Relaxed structures from a DFT study of the reaction Ga(CH3)3(g) + H* → Ga(CH3)2* + CH4(g) (exchange with a surface group; the two bonds swap partners) at a surface Si atom on H-covered Si(001)-2×1

They can include metastable forms, forms that only their symmetry keeps from distorting, and reference structures, such as a clean host or a free molecule. Many lattices were held, and may come from another functional. Learned potentials proposed many of the starting structures, and made any amorphous part.

A slab (3 C, 1 Ga, 57 H and 112 Si atoms), relaxed in r2SCAN+rVV10 with the first 64 atoms held:
173
Lattice="15.3748 0 0 0 15.3748 0 0 0 27.5" pbc="T T F"
H 1.922 0.789 6
H 5.766 0.789 6
H 9.609 0.789 6
H 13.453 0.789 6
H 1.922 3.055 6
H 5.766 3.055 6
H 9.609 3.055 6
H 13.453 3.055 6
H 1.922 4.633 6
H 5.766 4.633 6
H 9.609 4.633 6
H 13.453 4.633 6
H 1.922 6.899 6
H 5.766 6.899 6
H 9.609 6.899 6
H 13.453 6.899 6
H 1.922 8.476 6
H 5.766 8.476 6
H 9.609 8.476 6
H 13.453 8.476 6
H 1.922 10.742 6
H 5.766 10.742 6
H 9.609 10.742 6
H 13.453 10.742 6
H 1.922 12.32 6
H 5.766 12.32 6
H 9.609 12.32 6
H 13.453 12.32 6
H 1.922 14.586 6
H 5.766 14.586 6
H 9.609 14.586 6
H 13.453 14.586 6
Si 1.922 1.922 6.968
Si 5.766 1.922 6.968
Si 9.609 1.922 6.968
Si 13.453 1.922 6.968
Si 1.922 5.766 6.968
Si 5.766 5.766 6.968
Si 9.609 5.766 6.968
Si 13.453 5.766 6.968
Si 1.922 9.609 6.968
Si 5.766 9.609 6.968
Si 9.609 9.609 6.968
Si 13.453 9.609 6.968
Si 1.922 13.453 6.968
Si 5.766 13.453 6.968
Si 9.609 13.453 6.968
Si 13.453 13.453 6.968
Si 0 1.922 8.327
Si 3.844 1.922 8.327
Si 7.687 1.922 8.327
Si 11.531 1.922 8.327
Si 0 5.766 8.327
Si 3.844 5.766 8.327
Si 7.687 5.766 8.327
Si 11.531 5.766 8.327
Si 0 9.609 8.327
Si 3.844 9.609 8.327
Si 7.687 9.609 8.327
Si 11.531 9.609 8.327
Si 0 13.453 8.327
Si 3.844 13.453 8.327
Si 7.687 13.453 8.327
Si 11.531 13.453 8.327
Si 3.876 0 9.683
Si 7.654 0 9.683
Si 11.564 0 9.682
Si 15.342 0 9.682
Si 3.875 3.843 9.681
Si 7.653 3.843 9.681
Si 11.565 3.843 9.68
Si 15.342 3.843 9.682
Si 3.876 7.688 9.683
Si 7.654 7.688 9.683
Si 11.564 7.688 9.683
Si 15.343 7.688 9.683
Si 3.876 11.531 9.683
Si 7.654 11.53 9.684
Si 11.564 11.53 9.684
Si 15.343 11.531 9.684
Si 9.61 3.839 10.949
Si 1.922 0 10.955
Si 9.61 0.001 10.953
Si 1.921 3.843 10.954
Si 1.922 7.689 10.957
Si 9.609 7.69 10.955
Si 1.923 11.53 10.958
Si 9.609 11.53 10.956
Si 5.765 0 11.123
Si 13.453 0 11.122
Si 5.763 3.842 11.12
Si 13.453 3.842 11.122
Si 5.765 7.69 11.124
Si 13.453 7.688 11.122
Si 5.764 11.531 11.124
Si 13.453 11.531 11.123
Si 1.921 1.922 12.269
Si 9.608 1.922 12.269
Si 1.921 5.765 12.266
Si 9.614 5.762 12.259
Si 1.926 9.609 12.276
Si 9.609 9.61 12.276
Si 1.922 13.453 12.268
Si 9.611 13.454 12.266
Si 5.764 1.922 12.524
Si 13.452 1.922 12.523
Si 5.758 5.764 12.517
Si 13.454 5.764 12.521
Si 5.76 9.611 12.53
Si 13.455 9.609 12.523
Si 5.764 13.453 12.524
Si 13.454 13.454 12.522
Si 7.794 5.751 13.74
Si 0.109 1.921 13.762
Si 3.733 1.922 13.763
Si 7.796 1.922 13.762
Si 11.42 1.922 13.761
Si 0.109 5.764 13.76
Si 3.731 5.764 13.76
Si 11.422 5.762 13.757
Si 0.11 9.609 13.764
Si 3.733 9.61 13.778
Si 7.791 9.624 13.771
Si 11.425 9.611 13.765
Si 0.11 13.453 13.76
Si 3.733 13.451 13.763
Si 7.799 13.454 13.757
Si 11.423 13.455 13.758
Si 8.42 7.678 14.93
Si 0.718 -0.001 14.979
Si 3.125 -0.001 14.98
Si 8.405 -0.001 14.979
Si 10.813 0 14.979
Si 0.717 3.843 14.979
Si 3.125 3.844 14.98
Si 8.404 3.845 14.981
Si 10.811 3.844 14.98
Si 0.717 7.685 14.979
Si 3.123 7.681 14.986
Si 10.824 7.684 14.98
Si 0.715 11.533 14.98
Si 3.121 11.536 14.989
Si 8.416 11.543 14.987
Si 10.821 11.536 14.981
H 7.872 7.597 16.328
H 0.183 -0.001 16.373
H 3.659 0 16.374
H 11.347 0 16.373
H 0.182 3.844 16.373
H 3.659 3.847 16.374
H 11.346 3.848 16.373
H 7.864 3.858 16.372
H 0.179 7.682 16.372
H 3.652 7.659 16.38
H 11.335 7.677 16.381
H 5.836 9.659 16.364
H 0.177 11.534 16.372
H 11.356 11.539 16.374
H 3.643 11.551 16.385
H 7.896 11.565 16.382
H 7.87 15.37 16.372
C 5.864 9.677 17.461
H 4.873 9.374 17.81
H 9.433 9.816 17.757
H 6.04 10.713 17.76
H 5.972 6.234 18.01
Ga 7.267 8.459 18.134
C 9.06 9.16 18.55
H 7.573 5.95 18.726
C 6.73 6.644 18.683
H 9.788 8.362 18.712
H 9.013 9.763 19.464
H 6.285 6.689 19.684

A slab (3 C, 1 Ga, 57 H and 112 Si atoms), relaxed in r2SCAN+rVV10 with the first 64 atoms held:
173
Lattice="15.3748 0 0 0 15.3748 0 0 0 27.5" pbc="T T F"
H 1.922 0.789 6
H 5.766 0.789 6
H 9.609 0.789 6
H 13.453 0.789 6
H 1.922 3.055 6
H 5.766 3.055 6
H 9.609 3.055 6
H 13.453 3.055 6
H 1.922 4.633 6
H 5.766 4.633 6
H 9.609 4.633 6
H 13.453 4.633 6
H 1.922 6.899 6
H 5.766 6.899 6
H 9.609 6.899 6
H 13.453 6.899 6
H 1.922 8.476 6
H 5.766 8.476 6
H 9.609 8.476 6
H 13.453 8.476 6
H 1.922 10.742 6
H 5.766 10.742 6
H 9.609 10.742 6
H 13.453 10.742 6
H 1.922 12.32 6
H 5.766 12.32 6
H 9.609 12.32 6
H 13.453 12.32 6
H 1.922 14.586 6
H 5.766 14.586 6
H 9.609 14.586 6
H 13.453 14.586 6
Si 1.922 1.922 6.968
Si 5.766 1.922 6.968
Si 9.609 1.922 6.968
Si 13.453 1.922 6.968
Si 1.922 5.766 6.968
Si 5.766 5.766 6.968
Si 9.609 5.766 6.968
Si 13.453 5.766 6.968
Si 1.922 9.609 6.968
Si 5.766 9.609 6.968
Si 9.609 9.609 6.968
Si 13.453 9.609 6.968
Si 1.922 13.453 6.968
Si 5.766 13.453 6.968
Si 9.609 13.453 6.968
Si 13.453 13.453 6.968
Si 0 1.922 8.327
Si 3.844 1.922 8.327
Si 7.687 1.922 8.327
Si 11.531 1.922 8.327
Si 0 5.766 8.327
Si 3.844 5.766 8.327
Si 7.687 5.766 8.327
Si 11.531 5.766 8.327
Si 0 9.609 8.327
Si 3.844 9.609 8.327
Si 7.687 9.609 8.327
Si 11.531 9.609 8.327
Si 0 13.453 8.327
Si 3.844 13.453 8.327
Si 7.687 13.453 8.327
Si 11.531 13.453 8.327
Si 3.877 0 9.681
Si 7.655 0 9.682
Si 11.563 0 9.681
Si 15.341 -0.001 9.681
Si 3.878 3.844 9.685
Si 7.655 3.844 9.684
Si 11.562 3.844 9.684
Si 15.341 3.844 9.683
Si 3.877 7.687 9.683
Si 7.654 7.687 9.684
Si 11.563 7.686 9.682
Si 15.343 7.687 9.684
Si 3.877 11.531 9.682
Si 7.655 11.532 9.682
Si 11.567 11.532 9.679
Si 15.343 11.531 9.683
Si 9.613 11.536 10.948
Si 9.61 0.003 10.954
Si 1.922 3.843 10.955
Si 9.608 3.848 10.959
Si 1.923 7.686 10.956
Si 9.609 7.687 10.955
Si 1.923 11.529 10.956
Si 1.921 15.372 10.951
Si 5.766 0 11.122
Si 13.452 -0.001 11.121
Si 5.768 3.847 11.127
Si 13.452 3.844 11.122
Si 5.765 7.687 11.125
Si 13.452 7.687 11.122
Si 5.766 11.531 11.122
Si 13.454 11.53 11.122
Si 1.919 1.918 12.263
Si 9.609 1.924 12.269
Si 1.922 5.764 12.271
Si 9.603 5.769 12.277
Si 1.925 9.607 12.272
Si 9.614 9.615 12.257
Si 1.922 13.452 12.268
Si 9.611 13.455 12.265
Si 5.767 1.922 12.522
Si 13.45 1.921 12.521
Si 5.77 5.769 12.534
Si 13.448 5.766 12.523
Si 5.769 9.61 12.524
Si 13.452 9.608 12.522
Si 5.766 13.453 12.522
Si 13.453 13.453 12.521
Si 7.808 9.597 13.744
Si 0.106 1.917 13.757
Si 3.732 1.915 13.753
Si 7.797 1.923 13.762
Si 11.421 1.923 13.762
Si 0.105 5.764 13.759
Si 3.735 5.763 13.768
Si 7.8 5.785 13.782
Si 11.417 5.77 13.764
Si 0.109 9.608 13.76
Si 3.739 9.607 13.767
Si 11.419 9.606 13.757
Si 0.109 13.451 13.76
Si 3.734 13.451 13.761
Si 7.798 13.455 13.757
Si 11.422 13.454 13.759
Si 8.406 0 14.978
Si 10.813 0 14.978
Si 0.71 3.839 14.972
Si 3.115 3.832 14.968
Si 8.407 3.847 14.979
Si 10.814 3.846 14.979
Si 0.713 7.685 14.979
Si 3.12 7.685 14.983
Si 8.378 7.706 15.035
Si 10.791 7.69 14.977
Si 0.717 11.529 14.978
Si 3.124 11.531 14.981
Si 8.408 11.526 14.96
Si 10.814 11.529 14.97
Si 0.717 15.372 14.978
Si 3.124 15.373 14.978
H 0.183 -0.001 16.372
H 3.659 0.004 16.371
H 11.347 -0.001 16.373
H 0.183 3.837 16.369
H 3.631 3.799 16.367
H 7.886 3.829 16.378
H 11.344 3.844 16.375
H 0.181 7.685 16.373
H 3.642 7.681 16.381
H 11.353 7.695 16.361
H 0.183 11.53 16.372
H 3.653 11.537 16.377
H 7.888 11.532 16.36
H 11.34 11.529 16.368
H 7.872 15.372 16.372
H 5.631 9.63 16.596
H 6.002 6.028 16.868
Ga 7.56 8.044 17.281
C 6.09 9.324 17.539
H 4.746 5.164 17.754
C 5.709 5.662 17.86
H 6.488 10.218 18.029
H 6.458 4.959 18.22
H 5.314 8.909 18.188
H 8.934 6.288 18.554
H 5.607 6.488 18.563
C 8.594 7.303 18.772
H 9.487 7.921 18.918
H 8.025 7.3 19.705

A slab (3 C, 1 Ga, 57 H and 112 Si atoms), relaxed in r2SCAN+rVV10 with the first 64 atoms held:
173
Lattice="15.3748 0 0 0 15.3748 0 0 0 27.5" pbc="T T F"
H 1.922 0.789 6
H 5.766 0.789 6
H 9.609 0.789 6
H 13.453 0.789 6
H 1.922 3.055 6
H 5.766 3.055 6
H 9.609 3.055 6
H 13.453 3.055 6
H 1.922 4.633 6
H 5.766 4.633 6
H 9.609 4.633 6
H 13.453 4.633 6
H 1.922 6.899 6
H 5.766 6.899 6
H 9.609 6.899 6
H 13.453 6.899 6
H 1.922 8.476 6
H 5.766 8.476 6
H 9.609 8.476 6
H 13.453 8.476 6
H 1.922 10.742 6
H 5.766 10.742 6
H 9.609 10.742 6
H 13.453 10.742 6
H 1.922 12.32 6
H 5.766 12.32 6
H 9.609 12.32 6
H 13.453 12.32 6
H 1.922 14.586 6
H 5.766 14.586 6
H 9.609 14.586 6
H 13.453 14.586 6
Si 1.922 1.922 6.968
Si 5.766 1.922 6.968
Si 9.609 1.922 6.968
Si 13.453 1.922 6.968
Si 1.922 5.766 6.968
Si 5.766 5.766 6.968
Si 9.609 5.766 6.968
Si 13.453 5.766 6.968
Si 1.922 9.609 6.968
Si 5.766 9.609 6.968
Si 9.609 9.609 6.968
Si 13.453 9.609 6.968
Si 1.922 13.453 6.968
Si 5.766 13.453 6.968
Si 9.609 13.453 6.968
Si 13.453 13.453 6.968
Si 0 1.922 8.327
Si 3.844 1.922 8.327
Si 7.687 1.922 8.327
Si 11.531 1.922 8.327
Si 0 5.766 8.327
Si 3.844 5.766 8.327
Si 7.687 5.766 8.327
Si 11.531 5.766 8.327
Si 0 9.609 8.327
Si 3.844 9.609 8.327
Si 7.687 9.609 8.327
Si 11.531 9.609 8.327
Si 0 13.453 8.327
Si 3.844 13.453 8.327
Si 7.687 13.453 8.327
Si 11.531 13.453 8.327
Si 3.876 0 9.683
Si 7.654 0 9.682
Si 11.564 0 9.681
Si 15.342 0 9.681
Si 3.877 3.844 9.683
Si 7.653 3.844 9.683
Si 11.563 3.844 9.682
Si 15.343 3.843 9.681
Si 3.877 7.687 9.685
Si 7.653 7.687 9.685
Si 11.562 7.687 9.683
Si 15.344 7.687 9.682
Si 3.877 11.531 9.683
Si 7.653 11.531 9.683
Si 11.563 11.531 9.681
Si 15.343 11.532 9.681
Si 1.921 0 10.954
Si 9.61 0 10.952
Si 1.922 3.844 10.955
Si 9.608 3.843 10.955
Si 1.923 7.688 10.957
Si 9.607 7.687 10.957
Si 1.922 11.531 10.955
Si 9.609 11.531 10.954
Si 5.765 0 11.124
Si 13.453 0 11.12
Si 5.765 3.845 11.126
Si 13.453 3.841 11.118
Si 5.765 7.687 11.129
Si 13.453 7.687 11.119
Si 5.765 11.53 11.126
Si 13.453 11.534 11.118
Si 1.922 1.922 12.267
Si 9.61 1.921 12.267
Si 1.923 5.764 12.27
Si 9.608 5.764 12.271
Si 1.923 9.611 12.27
Si 9.608 9.61 12.271
Si 1.922 13.454 12.267
Si 9.61 13.454 12.267
Si 5.764 1.922 12.525
Si 13.454 1.921 12.52
Si 5.76 5.766 12.532
Si 13.456 5.762 12.515
Si 5.76 9.609 12.532
Si 13.456 9.613 12.514
Si 5.764 13.452 12.525
Si 13.454 13.454 12.52
Si 0.109 1.921 13.759
Si 3.732 1.923 13.762
Si 7.798 1.921 13.76
Si 11.424 1.92 13.758
Si 0.106 5.762 13.756
Si 3.729 5.765 13.774
Si 7.794 5.753 13.77
Si 11.43 5.759 13.754
Si 0.106 9.613 13.756
Si 3.729 9.61 13.773
Si 7.794 9.621 13.769
Si 11.43 9.616 13.753
Si 0.109 13.454 13.759
Si 3.732 13.453 13.762
Si 7.799 13.453 13.76
Si 11.424 13.455 13.757
Si 8.445 7.688 14.939
Si 0.717 0 14.978
Si 3.125 0 14.979
Si 8.407 0 14.979
Si 10.814 0 14.978
Si 0.714 3.842 14.978
Si 3.121 3.84 14.987
Si 8.415 3.835 14.987
Si 10.821 3.841 14.977
Si 0.703 7.688 14.97
Si 3.106 7.688 14.983
Si 10.844 7.688 14.966
Si 0.714 11.533 14.977
Si 3.121 11.536 14.986
Si 8.416 11.539 14.986
Si 10.821 11.534 14.976
H 0.182 -0.001 16.371
H 3.658 0 16.373
H 7.873 0 16.372
H 11.35 0 16.371
H 0.175 3.843 16.369
H 3.648 3.829 16.381
H 7.894 3.824 16.383
H 11.358 3.843 16.37
H 5.667 5.914 16.363
H 0.167 7.687 16.363
H 3.605 7.688 16.385
H 7.992 7.688 16.374
H 11.35 7.688 16.37
H 5.672 9.494 16.35
H 0.175 11.532 16.369
H 3.647 11.548 16.381
H 7.895 11.549 16.383
H 11.358 11.532 16.369
C 5.767 9.409 17.439
C 5.775 6 17.45
H 6.343 5.138 17.806
H 4.752 9.457 17.846
H 6.322 10.277 17.801
H 4.765 5.942 17.871
Ga 6.627 7.708 17.954
H 8.746 6.827 19.14
H 8.752 8.604 19.116
C 8.122 7.719 19.234
H 7.723 7.735 20.255

A slab (3 C, 1 Ga, 57 H and 112 Si atoms), relaxed in r2SCAN+rVV10 with the first 64 atoms held:
173
Lattice="15.3748 0 0 0 15.3748 0 0 0 27.5" pbc="T T F"
H 1.922 0.789 6
H 5.766 0.789 6
H 9.609 0.789 6
H 13.453 0.789 6
H 1.922 3.055 6
H 5.766 3.055 6
H 9.609 3.055 6
H 13.453 3.055 6
H 1.922 4.633 6
H 5.766 4.633 6
H 9.609 4.633 6
H 13.453 4.633 6
H 1.922 6.899 6
H 5.766 6.899 6
H 9.609 6.899 6
H 13.453 6.899 6
H 1.922 8.476 6
H 5.766 8.476 6
H 9.609 8.476 6
H 13.453 8.476 6
H 1.922 10.742 6
H 5.766 10.742 6
H 9.609 10.742 6
H 13.453 10.742 6
H 1.922 12.32 6
H 5.766 12.32 6
H 9.609 12.32 6
H 13.453 12.32 6
H 1.922 14.586 6
H 5.766 14.586 6
H 9.609 14.586 6
H 13.453 14.586 6
Si 1.922 1.922 6.968
Si 5.766 1.922 6.968
Si 9.609 1.922 6.968
Si 13.453 1.922 6.968
Si 1.922 5.766 6.968
Si 5.766 5.766 6.968
Si 9.609 5.766 6.968
Si 13.453 5.766 6.968
Si 1.922 9.609 6.968
Si 5.766 9.609 6.968
Si 9.609 9.609 6.968
Si 13.453 9.609 6.968
Si 1.922 13.453 6.968
Si 5.766 13.453 6.968
Si 9.609 13.453 6.968
Si 13.453 13.453 6.968
Si 0 1.922 8.327
Si 3.844 1.922 8.327
Si 7.687 1.922 8.327
Si 11.531 1.922 8.327
Si 0 5.766 8.327
Si 3.844 5.766 8.327
Si 7.687 5.766 8.327
Si 11.531 5.766 8.327
Si 0 9.609 8.327
Si 3.844 9.609 8.327
Si 7.687 9.609 8.327
Si 11.531 9.609 8.327
Si 0 13.453 8.327
Si 3.844 13.453 8.327
Si 7.687 13.453 8.327
Si 11.531 13.453 8.327
Si 3.877 0 9.683
Si 7.654 0 9.682
Si 11.565 0 9.681
Si 15.343 0 9.681
Si 3.877 3.844 9.683
Si 7.654 3.844 9.683
Si 11.564 3.844 9.681
Si 15.344 3.843 9.681
Si 3.878 7.687 9.685
Si 7.653 7.687 9.684
Si 11.563 7.687 9.683
Si 15.345 7.687 9.682
Si 3.877 11.531 9.683
Si 7.654 11.531 9.683
Si 11.564 11.531 9.682
Si 15.344 11.532 9.681
Si 1.922 0 10.954
Si 9.61 0 10.952
Si 1.923 3.844 10.955
Si 9.61 3.843 10.954
Si 1.923 7.687 10.957
Si 9.608 7.688 10.957
Si 1.923 11.531 10.955
Si 9.609 11.532 10.954
Si 5.766 0 11.124
Si 13.454 0 11.12
Si 5.766 3.845 11.126
Si 13.455 3.841 11.118
Si 5.766 7.687 11.129
Si 13.454 7.688 11.12
Si 5.765 11.53 11.126
Si 13.454 11.534 11.118
Si 1.924 1.921 12.268
Si 9.612 1.921 12.267
Si 1.925 5.764 12.27
Si 9.611 5.765 12.27
Si 1.924 9.61 12.27
Si 9.61 9.611 12.271
Si 1.923 13.453 12.267
Si 9.611 13.454 12.267
Si 5.766 1.922 12.526
Si 13.456 1.921 12.52
Si 5.761 5.766 12.532
Si 13.458 5.762 12.515
Si 5.761 9.609 12.532
Si 13.457 9.613 12.515
Si 5.766 13.453 12.525
Si 13.456 13.454 12.521
Si 0.111 1.921 13.76
Si 3.734 1.923 13.763
Si 7.8 1.921 13.76
Si 11.426 1.92 13.757
Si 0.108 5.762 13.756
Si 3.73 5.765 13.774
Si 7.796 5.753 13.769
Si 11.432 5.759 13.754
Si 0.107 9.613 13.757
Si 3.729 9.61 13.774
Si 7.795 9.623 13.769
Si 11.431 9.617 13.754
Si 0.111 13.454 13.76
Si 3.733 13.452 13.762
Si 7.8 13.454 13.761
Si 11.425 13.455 13.758
Si 8.447 7.688 14.936
Si 0.719 0 14.978
Si 3.126 0 14.979
Si 8.409 0 14.979
Si 10.816 0 14.978
Si 0.715 3.842 14.978
Si 3.122 3.84 14.987
Si 8.418 3.835 14.986
Si 10.823 3.841 14.977
Si 0.704 7.687 14.971
Si 3.106 7.687 14.984
Si 10.846 7.688 14.966
Si 0.716 11.532 14.978
Si 3.122 11.536 14.986
Si 8.417 11.539 14.987
Si 10.822 11.534 14.977
H 0.183 0 16.372
H 3.66 0 16.373
H 7.875 0 16.373
H 11.352 0 16.371
H 0.176 3.843 16.37
H 3.649 3.829 16.382
H 7.898 3.823 16.382
H 11.36 3.843 16.369
H 5.663 5.893 16.354
H 0.165 7.687 16.363
H 3.606 7.686 16.385
H 7.994 7.687 16.371
H 11.35 7.688 16.371
H 5.662 9.476 16.351
H 0.178 11.531 16.371
H 3.648 11.548 16.381
H 7.896 11.548 16.383
H 11.359 11.532 16.37
C 5.776 5.979 17.441
C 5.763 9.387 17.439
H 6.345 5.116 17.794
H 6.317 10.256 17.801
H 4.769 5.922 17.867
Ga 6.63 7.687 17.941
H 4.75 9.432 17.852
H 8.777 6.816 19.083
H 8.742 8.593 19.121
C 8.133 7.69 19.213
H 7.742 7.659 20.236

A slab (2 C, 1 Ga, 53 H and 112 Si atoms), relaxed in r2SCAN+rVV10 with the first 64 atoms held:
168
Lattice="15.3748 0 0 0 15.3748 0 0 0 27.5" pbc="T T F"
H 1.922 0.789 6
H 5.766 0.789 6
H 9.609 0.789 6
H 13.453 0.789 6
H 1.922 3.055 6
H 5.766 3.055 6
H 9.609 3.055 6
H 13.453 3.055 6
H 1.922 4.633 6
H 5.766 4.633 6
H 9.609 4.633 6
H 13.453 4.633 6
H 1.922 6.899 6
H 5.766 6.899 6
H 9.609 6.899 6
H 13.453 6.899 6
H 1.922 8.476 6
H 5.766 8.476 6
H 9.609 8.476 6
H 13.453 8.476 6
H 1.922 10.742 6
H 5.766 10.742 6
H 9.609 10.742 6
H 13.453 10.742 6
H 1.922 12.32 6
H 5.766 12.32 6
H 9.609 12.32 6
H 13.453 12.32 6
H 1.922 14.586 6
H 5.766 14.586 6
H 9.609 14.586 6
H 13.453 14.586 6
Si 1.922 1.922 6.968
Si 5.766 1.922 6.968
Si 9.609 1.922 6.968
Si 13.453 1.922 6.968
Si 1.922 5.766 6.968
Si 5.766 5.766 6.968
Si 9.609 5.766 6.968
Si 13.453 5.766 6.968
Si 1.922 9.609 6.968
Si 5.766 9.609 6.968
Si 9.609 9.609 6.968
Si 13.453 9.609 6.968
Si 1.922 13.453 6.968
Si 5.766 13.453 6.968
Si 9.609 13.453 6.968
Si 13.453 13.453 6.968
Si 0 1.922 8.327
Si 3.844 1.922 8.327
Si 7.687 1.922 8.327
Si 11.531 1.922 8.327
Si 0 5.766 8.327
Si 3.844 5.766 8.327
Si 7.687 5.766 8.327
Si 11.531 5.766 8.327
Si 0 9.609 8.327
Si 3.844 9.609 8.327
Si 7.687 9.609 8.327
Si 11.531 9.609 8.327
Si 0 13.453 8.327
Si 3.844 13.453 8.327
Si 7.687 13.453 8.327
Si 11.531 13.453 8.327
Si 3.876 0 9.682
Si 7.655 0 9.683
Si 11.564 0 9.682
Si 15.341 0 9.683
Si 3.878 3.844 9.683
Si 7.656 3.843 9.683
Si 11.564 3.843 9.682
Si 15.342 3.844 9.683
Si 3.876 7.687 9.683
Si 7.654 7.687 9.683
Si 11.563 7.687 9.682
Si 15.341 7.688 9.684
Si 3.877 11.531 9.682
Si 7.655 11.531 9.682
Si 11.566 11.532 9.68
Si 15.343 11.531 9.684
Si 9.612 11.534 10.95
Si 1.921 -0.001 10.955
Si 9.609 0 10.955
Si 1.922 3.843 10.954
Si 9.61 3.844 10.955
Si 1.922 7.688 10.955
Si 9.609 7.687 10.954
Si 1.923 11.529 10.956
Si 5.765 0 11.122
Si 13.452 0 11.124
Si 5.767 3.845 11.124
Si 13.452 3.844 11.123
Si 5.765 7.688 11.123
Si 13.452 7.687 11.124
Si 5.765 11.53 11.123
Si 13.453 11.53 11.123
Si 1.921 1.921 12.268
Si 9.61 1.922 12.268
Si 1.92 5.765 12.268
Si 9.607 5.766 12.268
Si 1.924 9.608 12.272
Si 9.61 9.613 12.26
Si 1.922 13.452 12.269
Si 9.609 13.453 12.267
Si 5.765 1.921 12.522
Si 13.451 1.922 12.524
Si 5.77 5.767 12.526
Si 13.449 5.765 12.525
Si 5.768 9.609 12.523
Si 13.45 9.608 12.525
Si 5.765 13.453 12.522
Si 13.452 13.452 12.524
Si 7.803 9.598 13.749
Si 0.109 1.921 13.761
Si 3.734 1.92 13.76
Si 7.796 1.921 13.759
Si 11.42 1.922 13.764
Si 0.108 5.764 13.761
Si 3.735 5.764 13.758
Si 7.802 5.779 13.765
Si 11.415 5.766 13.763
Si 0.108 9.608 13.762
Si 3.738 9.608 13.767
Si 11.415 9.606 13.76
Si 0.109 13.452 13.762
Si 3.734 13.451 13.762
Si 7.796 13.453 13.759
Si 11.42 13.451 13.762
Si 0.718 -0.001 14.979
Si 3.125 -0.001 14.979
Si 8.404 -0.001 14.978
Si 10.811 -0.002 14.979
Si 0.718 3.843 14.979
Si 3.125 3.842 14.977
Si 8.399 3.846 14.974
Si 10.807 3.844 14.981
Si 0.717 7.685 14.979
Si 3.124 7.683 14.979
Si 8.378 7.699 15.022
Si 10.791 7.686 14.977
Si 0.718 11.53 14.98
Si 3.126 11.531 14.983
Si 8.399 11.524 14.968
Si 10.807 11.528 14.976
H 0.185 -0.001 16.374
H 3.659 0 16.373
H 0.185 3.843 16.373
H 3.659 3.842 16.371
H 7.862 3.836 16.368
H 11.338 3.847 16.377
H 0.185 7.684 16.374
H 3.651 7.67 16.376
H 11.349 7.689 16.364
H 0.184 11.531 16.375
H 3.658 11.535 16.378
H 7.868 11.524 16.364
H 11.337 11.528 16.372
H 7.869 15.373 16.371
H 11.344 15.373 16.374
H 5.656 9.552 16.771
Ga 7.465 7.76 17.245
C 6.102 9.108 17.664
H 8.39 5.56 18.208
H 6.58 9.911 18.237
H 5.311 8.685 18.289
C 8.184 6.553 18.612
H 9.138 6.964 18.963
H 7.516 6.464 19.471
